Relaxed structures from a DFT study of O at the coincidence interface of Rh(111) with N-terminated WC-type TaN(0001)

They can include metastable forms and reference structures, such as a clean host or a free molecule. Learned potentials proposed many of the starting structures, and made any amorphous part.

A slab (N52ORh96Ta39), relaxed in r2SCAN with the first 42 atoms held:
188
Lattice="10.7495 0 0 -5.3747 9.3093 0 0 0 33.78" pbc="T T F"
Ta 4.554 0.231 13.391
Ta 7.436 0.96 13.391
Ta -0.397 1.681 13.361
Ta 2.486 2.393 13.37
Ta 5.363 3.092 13.391
Ta 8.27 3.801 13.37
Ta 0.41 4.53 13.402
Ta 3.281 5.257 13.361
Ta 6.184 5.95 13.358
Ta -1.655 6.654 13.361
Ta 1.222 7.397 13.37
Ta 4.126 8.129 13.358
Ta -3.707 8.822 13.358
N 9.144 0.483 14.499
N 1.273 1.152 14.492
N 4.922 4.809 14.499
N -2.947 5.472 14.492
N 2.904 6.967 14.492
N 5.784 7.633 14.461
N -2.088 8.299 14.499
N 4.104 1.91 14.599
N 7.043 2.641 14.599
N -0.821 3.291 14.59
N 2.099 4.084 14.59
N -0.048 6.216 14.59
N 0.832 9.04 14.599
Rh 7.085 0.591 16.331
Rh 4.41 0.719 16.331
Rh 3.083 2.949 16.259
Rh 5.859 2.972 16.331
Rh 8.452 3.007 16.259
Rh 0.443 7.636 16.259
Rh 9.723 0.604 16.385
Rh 1.655 0.696 16.383
Rh 0.285 2.982 16.377
Rh 1.813 5.197 16.377
Rh 4.528 5.25 16.385
Rh -0.869 5.412 16.377
Rh 7.215 5.369 16.383
Rh 3.107 7.526 16.383
Rh 5.784 7.633 16.429
Rh -2.273 7.738 16.385
N 9.09 0.481 6.506
N 1.235 1.196 6.505
N 4.129 1.912 6.512
N 7.023 2.629 6.512
N -0.832 3.346 6.51
N 2.061 4.061 6.51
N 4.956 4.776 6.506
N -2.899 5.494 6.505
N -0.004 6.209 6.51
N 2.889 6.926 6.505
N 5.783 7.641 6.499
N -2.072 8.358 6.506
N 0.822 9.074 6.512
Ta 4.545 0.235 7.522
Ta 7.437 0.954 7.522
Ta -0.419 1.67 7.516
Ta 2.474 2.383 7.52
Ta 5.368 3.099 7.522
Ta 8.264 3.819 7.52
Ta 0.409 4.532 7.526
Ta 3.301 5.247 7.517
Ta 6.196 5.965 7.511
Ta -1.657 6.68 7.517
Ta 1.237 7.396 7.52
Ta 4.13 8.114 7.511
Ta -3.725 8.829 7.511
N 9.09 0.477 9.094
N 1.241 1.191 9.093
N 4.134 1.903 9.101
N 7.023 2.618 9.101
N -0.828 3.338 9.1
N 2.061 4.053 9.1
N 4.954 4.764 9.094
N -2.897 5.48 9.093
N -0.003 6.197 9.1
N 2.886 6.918 9.093
N 5.785 7.633 9.087
N -2.065 8.348 9.094
N 0.822 9.067 9.101
Ta 4.545 0.234 10.485
Ta 7.437 0.95 10.485
Ta -0.413 1.668 10.476
Ta 2.48 2.384 10.48
Ta 5.371 3.097 10.485
Ta 8.266 3.811 10.48
Ta 0.41 4.53 10.49
Ta 3.3 5.248 10.476
Ta 6.196 5.959 10.468
Ta -1.657 6.674 10.476
Ta 1.233 7.396 10.48
Ta 4.129 8.114 10.468
Ta -3.721 8.827 10.468
N 9.09 0.479 11.883
N 1.254 1.194 11.875
N 4.136 1.909 11.909
N 7.026 2.614 11.909
N -0.822 3.335 11.899
N 2.061 4.061 11.899
N 4.952 4.764 11.883
N -2.901 5.467 11.876
N -0.01 6.194 11.899
N 2.876 6.93 11.876
N 5.784 7.633 11.864
N -2.064 8.347 11.883
N 0.817 9.068 11.909
Rh 1.729 2.211 18.542
Rh 4.439 2.216 18.528
Rh 7.143 2.197 18.526
Rh -2.257 4.547 18.544
Rh 1.761 6.83 18.546
Rh 0.4 9.174 18.527
Rh -0.958 2.196 18.553
Rh 0.413 4.53 18.568
Rh 3.115 4.511 18.555
Rh 5.817 4.527 18.558
Rh 4.453 6.841 18.57
Rh -3.613 6.875 18.57
Rh -0.925 6.881 18.552
Rh -4.983 9.182 18.57
Rh -2.29 9.213 18.556
Rh 3.08 9.159 18.558
Rh 0.406 1.427 20.741
Rh 3.102 1.423 20.739
Rh 5.787 1.426 20.733
Rh 8.466 1.432 20.733
Rh 1.753 3.744 20.737
Rh 4.444 3.742 20.734
Rh 7.128 3.75 20.74
Rh -0.938 3.756 20.736
Rh -2.272 6.084 20.741
Rh 0.416 6.082 20.737
Rh 3.101 6.075 20.744
Rh -0.925 8.411 20.733
Rh 1.754 8.414 20.74
Rh 5.79 6.075 20.752
Rh -3.616 8.412 20.753
Rh 4.438 8.41 20.752
Rh 7.13 0.642 22.943
Rh 9.819 0.649 22.947
Rh 1.756 0.653 22.945
Rh 4.442 0.651 22.945
Rh 0.417 2.978 22.947
Rh 3.098 2.98 22.941
Rh 5.784 2.979 22.943
Rh 8.482 2.977 22.944
Rh -0.928 5.304 22.947
Rh 4.441 5.307 22.941
Rh 7.134 5.303 22.948
Rh -2.274 7.629 22.944
Rh 0.408 7.628 22.94
Rh 3.099 7.626 22.943
Rh 5.787 7.631 22.947
Rh 1.754 5.303 22.954
Rh -0.942 2.199 25.135
Rh 1.758 2.199 25.126
Rh 4.454 2.199 25.135
Rh 7.131 2.198 25.089
Rh -2.282 4.516 25.135
Rh 0.408 4.526 25.117
Rh 3.103 4.526 25.114
Rh 5.794 4.517 25.134
Rh -3.619 6.851 25.119
Rh -0.936 6.857 25.126
Rh 1.752 6.86 25.115
Rh 4.444 6.857 25.124
Rh -4.965 9.185 25.119
Rh -2.273 9.184 25.118
Rh 0.414 9.192 25.134
Rh 3.094 9.193 25.134
Rh 0.416 1.42 27.279
Rh 3.1 1.423 27.279
Rh -0.886 3.777 27.27
Rh 1.758 3.75 27.272
Rh 4.403 3.777 27.267
Rh -2.275 6.082 27.28
Rh 0.414 6.079 27.273
Rh 3.103 6.08 27.271
Rh 5.792 6.082 27.278
Rh -3.617 8.405 27.271
Rh -0.931 8.407 27.278
Rh 1.758 8.356 27.268
Rh 4.45 8.406 27.278
Rh 5.753 1.404 27.36
Rh 8.514 1.403 27.359
Rh 7.134 3.796 27.362
O 7.134 2.2 28.522

A slab (N52ORh96Ta39), relaxed in r2SCAN with the first 42 atoms held:
188
Lattice="10.7495 0 0 -5.3747 9.3093 0 0 0 33.78" pbc="T T F"
Ta 4.554 0.231 13.391
Ta 7.436 0.96 13.391
Ta -0.397 1.681 13.361
Ta 2.486 2.393 13.37
Ta 5.363 3.092 13.391
Ta 8.27 3.801 13.37
Ta 0.41 4.53 13.402
Ta 3.281 5.257 13.361
Ta 6.184 5.95 13.358
Ta -1.655 6.654 13.361
Ta 1.222 7.397 13.37
Ta 4.126 8.129 13.358
Ta -3.707 8.822 13.358
N 9.144 0.483 14.499
N 1.273 1.152 14.492
N 4.922 4.809 14.499
N -2.947 5.472 14.492
N 2.904 6.967 14.492
N 5.784 7.633 14.461
N -2.088 8.299 14.499
N 4.104 1.91 14.599
N 7.043 2.641 14.599
N -0.821 3.291 14.59
N 2.099 4.084 14.59
N -0.048 6.216 14.59
N 0.832 9.04 14.599
Rh 7.085 0.591 16.331
Rh 4.41 0.719 16.331
Rh 3.083 2.949 16.259
Rh 5.859 2.972 16.331
Rh 8.452 3.007 16.259
Rh 0.443 7.636 16.259
Rh 9.723 0.604 16.385
Rh 1.655 0.696 16.383
Rh 0.285 2.982 16.377
Rh 1.813 5.197 16.377
Rh 4.528 5.25 16.385
Rh -0.869 5.412 16.377
Rh 7.215 5.369 16.383
Rh 3.107 7.526 16.383
Rh 5.784 7.633 16.429
Rh -2.273 7.738 16.385
N 9.09 0.481 6.506
N 1.235 1.196 6.505
N 4.129 1.913 6.512
N 7.023 2.629 6.512
N -0.832 3.346 6.51
N 2.061 4.061 6.511
N 4.956 4.776 6.506
N -2.899 5.494 6.505
N -0.005 6.209 6.511
N 2.889 6.926 6.505
N 5.783 7.642 6.499
N -2.072 8.358 6.506
N 0.822 9.074 6.512
Ta 4.544 0.235 7.523
Ta 7.437 0.954 7.522
Ta -0.419 1.671 7.517
Ta 2.474 2.383 7.52
Ta 5.368 3.099 7.523
Ta 8.264 3.819 7.52
Ta 0.409 4.532 7.526
Ta 3.301 5.247 7.517
Ta 6.196 5.965 7.511
Ta -1.657 6.68 7.517
Ta 1.237 7.396 7.52
Ta 4.13 8.114 7.511
Ta -3.725 8.829 7.511
N 9.09 0.477 9.094
N 1.241 1.191 9.093
N 4.134 1.904 9.101
N 7.023 2.618 9.101
N -0.828 3.338 9.1
N 2.061 4.053 9.1
N 4.954 4.764 9.094
N -2.897 5.48 9.093
N -0.003 6.198 9.1
N 2.886 6.918 9.093
N 5.785 7.633 9.087
N -2.065 8.348 9.094
N 0.822 9.067 9.101
Ta 4.545 0.234 10.485
Ta 7.437 0.95 10.485
Ta -0.413 1.668 10.476
Ta 2.48 2.384 10.48
Ta 5.371 3.097 10.485
Ta 8.266 3.811 10.48
Ta 0.41 4.53 10.49
Ta 3.3 5.248 10.476
Ta 6.196 5.959 10.469
Ta -1.657 6.674 10.476
Ta 1.233 7.396 10.48
Ta 4.129 8.114 10.468
Ta -3.721 8.827 10.469
N 9.09 0.48 11.883
N 1.254 1.194 11.875
N 4.136 1.909 11.909
N 7.026 2.614 11.909
N -0.822 3.335 11.899
N 2.06 4.061 11.899
N 4.952 4.764 11.883
N -2.901 5.467 11.876
N -0.01 6.194 11.899
N 2.876 6.93 11.876
N 5.784 7.633 11.864
N -2.064 8.347 11.883
N 0.817 9.068 11.909
Rh 1.729 2.212 18.542
Rh 4.439 2.219 18.526
Rh 7.143 2.199 18.528
Rh -2.257 4.549 18.544
Rh 1.764 6.831 18.545
Rh 0.401 9.175 18.526
Rh -0.958 2.198 18.553
Rh 0.409 4.53 18.564
Rh 3.116 4.516 18.555
Rh 5.818 4.527 18.559
Rh 4.45 6.84 18.572
Rh -3.615 6.875 18.571
Rh -0.926 6.882 18.552
Rh -4.984 9.183 18.571
Rh -2.29 9.214 18.556
Rh 3.08 9.162 18.558
Rh 0.406 1.431 20.743
Rh 3.101 1.425 20.738
Rh 5.786 1.427 20.733
Rh 8.466 1.435 20.736
Rh 1.748 3.744 20.734
Rh 4.444 3.741 20.733
Rh -0.938 3.759 20.738
Rh 7.128 3.751 20.743
Rh -2.271 6.085 20.742
Rh 0.412 6.082 20.734
Rh 3.099 6.076 20.739
Rh -0.925 8.412 20.732
Rh 1.751 8.418 20.739
Rh 5.794 6.076 20.752
Rh -3.616 8.414 20.752
Rh 4.439 8.416 20.752
Rh 1.754 0.655 22.946
Rh 4.443 0.654 22.942
Rh 3.1 2.985 22.942
Rh 8.477 2.977 22.946
Rh 1.762 5.311 22.932
Rh 4.433 5.312 22.928
Rh -2.276 7.631 22.944
Rh 0.411 7.631 22.942
Rh 3.096 7.621 22.929
Rh 5.784 7.632 22.947
Rh 7.132 0.645 22.95
Rh 9.815 0.648 22.952
Rh 0.415 2.986 22.958
Rh 5.786 2.983 22.951
Rh -0.925 5.304 22.958
Rh 7.128 5.305 22.953
Rh -0.935 2.204 25.12
Rh 1.756 2.207 25.124
Rh 4.444 2.207 25.121
Rh 7.131 2.201 25.118
Rh -2.277 4.525 25.119
Rh 0.398 4.523 25.148
Rh 3.099 4.533 25.118
Rh 5.8 4.52 25.143
Rh -3.621 6.853 25.121
Rh -0.932 6.856 25.123
Rh 1.754 6.857 25.118
Rh 4.438 6.857 25.118
Rh -4.966 9.187 25.122
Rh -2.275 9.186 25.116
Rh 0.412 9.185 25.121
Rh 3.097 9.201 25.144
Rh 0.463 1.398 27.273
Rh 3.101 1.434 27.275
Rh 5.74 1.398 27.272
Rh 1.751 3.754 27.276
Rh 4.451 3.755 27.272
Rh -2.274 6.14 27.273
Rh 0.411 6.075 27.276
Rh 3.102 6.082 27.27
Rh 5.791 6.077 27.272
Rh -3.623 8.405 27.273
Rh -0.924 8.406 27.274
Rh 1.761 8.413 27.273
Rh 4.442 8.414 27.273
Rh 8.476 1.399 27.37
Rh -0.903 3.77 27.373
Rh 7.108 3.77 27.372
O 8.475 2.979 28.563

A slab (N52ORh96Ta39), relaxed in r2SCAN with the first 42 atoms held:
188
Lattice="10.7495 0 0 -5.3747 9.3093 0 0 0 33.78" pbc="T T F"
Ta 4.554 0.231 13.391
Ta 7.436 0.96 13.391
Ta -0.397 1.681 13.361
Ta 2.486 2.393 13.37
Ta 5.363 3.092 13.391
Ta 8.27 3.801 13.37
Ta 0.41 4.53 13.402
Ta 3.281 5.257 13.361
Ta 6.184 5.95 13.358
Ta -1.655 6.654 13.361
Ta 1.222 7.397 13.37
Ta 4.126 8.129 13.358
Ta -3.707 8.822 13.358
N 9.144 0.483 14.499
N 1.273 1.152 14.492
N 4.922 4.809 14.499
N -2.947 5.472 14.492
N 2.904 6.967 14.492
N 5.784 7.633 14.461
N -2.088 8.299 14.499
N 4.104 1.91 14.599
N 7.043 2.641 14.599
N -0.821 3.291 14.59
N 2.099 4.084 14.59
N -0.048 6.216 14.59
N 0.832 9.04 14.599
Rh 7.085 0.591 16.331
Rh 4.41 0.719 16.331
Rh 3.083 2.949 16.259
Rh 5.859 2.972 16.331
Rh 8.452 3.007 16.259
Rh 0.443 7.636 16.259
Rh 9.723 0.604 16.385
Rh 1.655 0.696 16.383
Rh 0.285 2.982 16.377
Rh 1.813 5.197 16.377
Rh 4.528 5.25 16.385
Rh -0.869 5.412 16.377
Rh 7.215 5.369 16.383
Rh 3.107 7.526 16.383
Rh 5.784 7.633 16.429
Rh -2.273 7.738 16.385
O 0.035 9.3 5.402
N 0.767 9.09 6.419
N 9.052 0.462 6.504
N 1.206 1.205 6.499
N 4.09 1.992 6.51
N 6.967 2.611 6.498
N -0.828 3.36 6.525
N 2.057 4.069 6.518
N 4.937 4.798 6.499
N -2.922 5.462 6.501
N -0.039 6.23 6.497
N 2.866 6.966 6.501
N 5.789 7.622 6.495
N -2.139 8.296 6.505
Ta 4.482 0.251 7.516
Ta -0.454 1.675 7.525
Ta 2.446 2.37 7.53
Ta 5.367 3.102 7.498
Ta 8.257 3.78 7.52
Ta 0.418 4.564 7.534
Ta 3.277 5.259 7.511
Ta 6.188 5.96 7.497
Ta -1.667 6.674 7.486
Ta 4.143 8.115 7.499
Ta -3.745 8.863 7.521
Ta 7.484 0.979 7.58
Ta 1.261 7.347 7.576
N 0.83 9.063 9.04
N 9.091 0.492 9.107
N 1.244 1.188 9.099
N 4.128 1.879 9.095
N 7.04 2.62 9.108
N -0.831 3.338 9.111
N 2.062 4.05 9.106
N 4.955 4.763 9.088
N -2.897 5.483 9.085
N 0.014 6.187 9.105
N 2.882 6.908 9.1
N 5.778 7.639 9.085
N -2.062 8.372 9.089
Ta 4.549 0.232 10.479
Ta 7.435 0.951 10.487
Ta -0.413 1.67 10.481
Ta 2.481 2.382 10.483
Ta 5.372 3.094 10.478
Ta 8.266 3.815 10.482
Ta 0.41 4.528 10.495
Ta 3.301 5.245 10.477
Ta 6.196 5.96 10.464
Ta -1.656 6.677 10.468
Ta 1.232 7.396 10.482
Ta 4.126 8.114 10.468
Ta -3.721 8.827 10.471
N 9.089 0.479 11.883
N 1.257 1.193 11.877
N 4.138 1.907 11.907
N 7.024 2.615 11.909
N -0.823 3.336 11.901
N 2.062 4.062 11.9
N 4.954 4.763 11.88
N -2.902 5.471 11.874
N -0.012 6.196 11.898
N 2.876 6.929 11.875
N 5.783 7.632 11.863
N -2.062 8.347 11.88
N 0.816 9.068 11.909
Rh 1.729 2.209 18.543
Rh 4.439 2.216 18.527
Rh 7.143 2.197 18.527
Rh -2.257 4.547 18.543
Rh 1.76 6.83 18.543
Rh 0.4 9.173 18.527
Rh -0.958 2.195 18.552
Rh 0.411 4.529 18.564
Rh 3.116 4.51 18.553
Rh 5.816 4.526 18.558
Rh 4.453 6.841 18.571
Rh -3.614 6.874 18.572
Rh -0.927 6.881 18.553
Rh -4.983 9.181 18.572
Rh -2.29 9.212 18.558
Rh 3.08 9.158 18.558
Rh 0.405 1.428 20.742
Rh 3.101 1.424 20.74
Rh 5.786 1.424 20.732
Rh 8.466 1.431 20.733
Rh 1.752 3.745 20.735
Rh 4.44 3.743 20.733
Rh 7.127 3.749 20.74
Rh -0.937 3.757 20.735
Rh -2.271 6.082 20.742
Rh 0.418 6.08 20.735
Rh 3.099 6.073 20.742
Rh -0.924 8.409 20.734
Rh 1.754 8.409 20.74
Rh 5.788 6.074 20.753
Rh -3.617 8.411 20.753
Rh 4.436 8.408 20.753
Rh 4.442 0.65 22.943
Rh 7.129 0.646 22.943
Rh 9.819 0.648 22.945
Rh 1.755 0.651 22.947
Rh 3.1 2.979 22.944
Rh 5.789 2.975 22.943
Rh 8.477 2.973 22.944
Rh 4.442 5.304 22.945
Rh 7.134 5.301 22.947
Rh -2.276 7.629 22.945
Rh 0.409 7.629 22.944
Rh 3.097 7.628 22.946
Rh 5.787 7.63 22.949
Rh 0.413 2.977 22.951
Rh -0.93 5.301 22.951
Rh 1.753 5.302 22.951
Rh -0.934 2.198 25.126
Rh 1.757 2.201 25.126
Rh 4.443 2.2 25.125
Rh 7.129 2.197 25.125
Rh -2.277 4.523 25.126
Rh 0.41 4.526 25.128
Rh 3.099 4.527 25.126
Rh 5.785 4.524 25.124
Rh -3.62 6.852 25.125
Rh -0.934 6.854 25.126
Rh 1.752 6.855 25.126
Rh 4.44 6.853 25.125
Rh -4.963 9.183 25.125
Rh -2.276 9.182 25.124
Rh 0.409 9.182 25.125
Rh 3.096 9.181 25.124
Rh 0.414 1.422 27.278
Rh 3.101 1.423 27.278
Rh 5.789 1.423 27.278
Rh 8.476 1.423 27.277
Rh 4.444 3.75 27.277
Rh -0.929 3.751 27.28
Rh 1.757 3.75 27.28
Rh 7.134 3.751 27.278
Rh -2.273 6.078 27.278
Rh 0.415 6.077 27.28
Rh 3.102 6.077 27.278
Rh 5.789 6.078 27.277
Rh -3.617 8.404 27.277
Rh -0.929 8.404 27.277
Rh 1.758 8.403 27.278
Rh 4.446 8.404 27.277

A slab (N52ORh95Ta39), relaxed in r2SCAN with the first 42 atoms held:
187
Lattice="10.7495 0 0 -5.3747 9.3093 0 0 0 33.78" pbc="T T F"
Ta 4.554 0.231 13.391
Ta 7.436 0.96 13.391
Ta -0.397 1.681 13.361
Ta 2.486 2.393 13.37
Ta 5.363 3.092 13.391
Ta 8.27 3.801 13.37
Ta 0.41 4.53 13.402
Ta 3.281 5.257 13.361
Ta 6.184 5.95 13.358
Ta -1.655 6.654 13.361
Ta 1.222 7.397 13.37
Ta 4.126 8.129 13.358
Ta -3.707 8.822 13.358
N 9.144 0.483 14.499
N 1.273 1.152 14.492
N 4.922 4.809 14.499
N -2.947 5.472 14.492
N 2.904 6.967 14.492
N 5.784 7.633 14.461
N -2.088 8.299 14.499
N 4.104 1.91 14.599
N 7.043 2.641 14.599
N -0.821 3.291 14.59
N 2.099 4.084 14.59
N -0.048 6.216 14.59
N 0.832 9.04 14.599
Rh 7.085 0.591 16.331
Rh 4.41 0.719 16.331
Rh 3.083 2.949 16.259
Rh 5.859 2.972 16.331
Rh 8.452 3.007 16.259
Rh 0.443 7.636 16.259
Rh 9.723 0.604 16.385
Rh 1.655 0.696 16.383
Rh 0.285 2.982 16.377
Rh 1.813 5.197 16.377
Rh 4.528 5.25 16.385
Rh -0.869 5.412 16.377
Rh 7.215 5.369 16.383
Rh 3.107 7.526 16.383
Rh 5.784 7.633 16.429
Rh -2.273 7.738 16.385
N 9.09 0.481 6.506
N 1.235 1.196 6.505
N 4.129 1.912 6.512
N 7.023 2.629 6.512
N -0.832 3.346 6.51
N 2.062 4.06 6.51
N 4.956 4.776 6.506
N -2.899 5.494 6.505
N -0.004 6.209 6.51
N 2.889 6.926 6.505
N 5.783 7.641 6.499
N -2.072 8.358 6.506
N 0.822 9.074 6.512
Ta 4.545 0.235 7.522
Ta 7.437 0.954 7.522
Ta -0.419 1.67 7.516
Ta 2.474 2.383 7.52
Ta 5.368 3.099 7.522
Ta 8.264 3.819 7.52
Ta 0.409 4.532 7.526
Ta 3.301 5.247 7.517
Ta 6.196 5.965 7.511
Ta -1.657 6.68 7.517
Ta 1.237 7.396 7.52
Ta 4.13 8.114 7.511
Ta -3.725 8.829 7.511
N 9.09 0.477 9.094
N 1.241 1.191 9.093
N 4.134 1.904 9.101
N 7.024 2.618 9.101
N -0.828 3.338 9.1
N 2.061 4.053 9.1
N 4.954 4.764 9.094
N -2.897 5.48 9.093
N -0.003 6.198 9.1
N 2.886 6.918 9.093
N 5.785 7.633 9.087
N -2.065 8.348 9.094
N 0.822 9.067 9.101
Ta 4.546 0.234 10.485
Ta 7.437 0.951 10.485
Ta -0.413 1.668 10.476
Ta 2.48 2.384 10.48
Ta 5.371 3.097 10.485
Ta 8.266 3.811 10.48
Ta 0.41 4.53 10.49
Ta 3.3 5.249 10.476
Ta 6.196 5.959 10.469
Ta -1.657 6.674 10.476
Ta 1.233 7.396 10.48
Ta 4.129 8.114 10.468
Ta -3.721 8.827 10.468
N 9.09 0.48 11.883
N 1.254 1.194 11.875
N 4.136 1.909 11.909
N 7.026 2.614 11.909
N -0.822 3.335 11.899
N 2.061 4.061 11.899
N 4.952 4.764 11.883
N -2.901 5.467 11.876
N -0.01 6.194 11.899
N 2.876 6.93 11.875
N 5.784 7.633 11.864
N -2.064 8.347 11.883
N 0.817 9.068 11.909
Rh 1.729 2.21 18.543
Rh 4.438 2.217 18.528
Rh 7.142 2.2 18.539
Rh 3.116 4.512 18.549
Rh -2.257 4.551 18.544
Rh 1.76 6.832 18.54
Rh 0.4 9.177 18.529
Rh -0.958 2.198 18.553
Rh 0.411 4.531 18.563
Rh 5.817 4.527 18.556
Rh 4.453 6.842 18.567
Rh -3.612 6.877 18.571
Rh -0.926 6.885 18.552
Rh -4.982 9.183 18.57
Rh -2.289 9.215 18.56
Rh 3.08 9.16 18.556
Rh 0.414 1.428 20.743
Rh 3.102 1.426 20.746
Rh 5.782 1.425 20.738
Rh 8.471 1.429 20.738
Rh 1.753 3.75 20.732
Rh 4.439 3.745 20.73
Rh -0.936 3.76 20.732
Rh 7.124 3.757 20.744
Rh -2.269 6.093 20.743
Rh 0.419 6.084 20.732
Rh 3.1 6.077 20.736
Rh 5.788 6.081 20.748
Rh -0.925 8.414 20.738
Rh 1.753 8.413 20.736
Rh 4.44 8.409 20.748
Rh -3.613 8.416 20.759
Rh 7.119 0.643 22.95
Rh 9.808 0.655 22.923
Rh 0.41 2.981 22.943
Rh 3.096 2.978 22.943
Rh 5.778 2.976 22.949
Rh 8.472 2.976 22.944
Rh -0.933 5.302 22.943
Rh 1.757 5.309 22.944
Rh 4.442 5.309 22.936
Rh 7.131 5.296 22.925
Rh 0.403 7.632 22.943
Rh 3.099 7.632 22.937
Rh 5.793 7.639 22.945
Rh 4.427 0.645 22.969
Rh 1.758 0.651 22.968
Rh -2.277 7.638 22.965
Rh -0.941 2.197 25.102
Rh 1.741 2.215 25.113
Rh 4.445 2.209 25.124
Rh 7.127 2.201 25.11
Rh -2.286 4.525 25.103
Rh 0.413 4.534 25.12
Rh 3.103 4.537 25.115
Rh 5.788 4.538 25.117
Rh -0.934 6.841 25.114
Rh -3.626 6.856 25.133
Rh 1.759 6.862 25.115
Rh 4.457 6.868 25.12
Rh -4.968 9.183 25.134
Rh 0.413 9.188 25.124
Rh 3.104 9.184 25.117
Rh -2.346 9.147 25.242
Rh 5.807 6.1 27.246
Rh 4.466 8.419 27.246
Rh 8.481 1.426 27.264
Rh 0.371 1.488 27.253
Rh 5.829 1.451 27.268
Rh 3.092 1.593 27.326
Rh -0.927 3.758 27.266
Rh 1.762 3.777 27.277
Rh 4.465 3.788 27.277
Rh 7.131 3.763 27.266
Rh -2.243 6.015 27.253
Rh 0.437 6.079 27.276
Rh 3.123 6.096 27.266
Rh -0.794 8.32 27.328
Rh 1.794 8.413 27.278
O -2.626 8.983 27.331
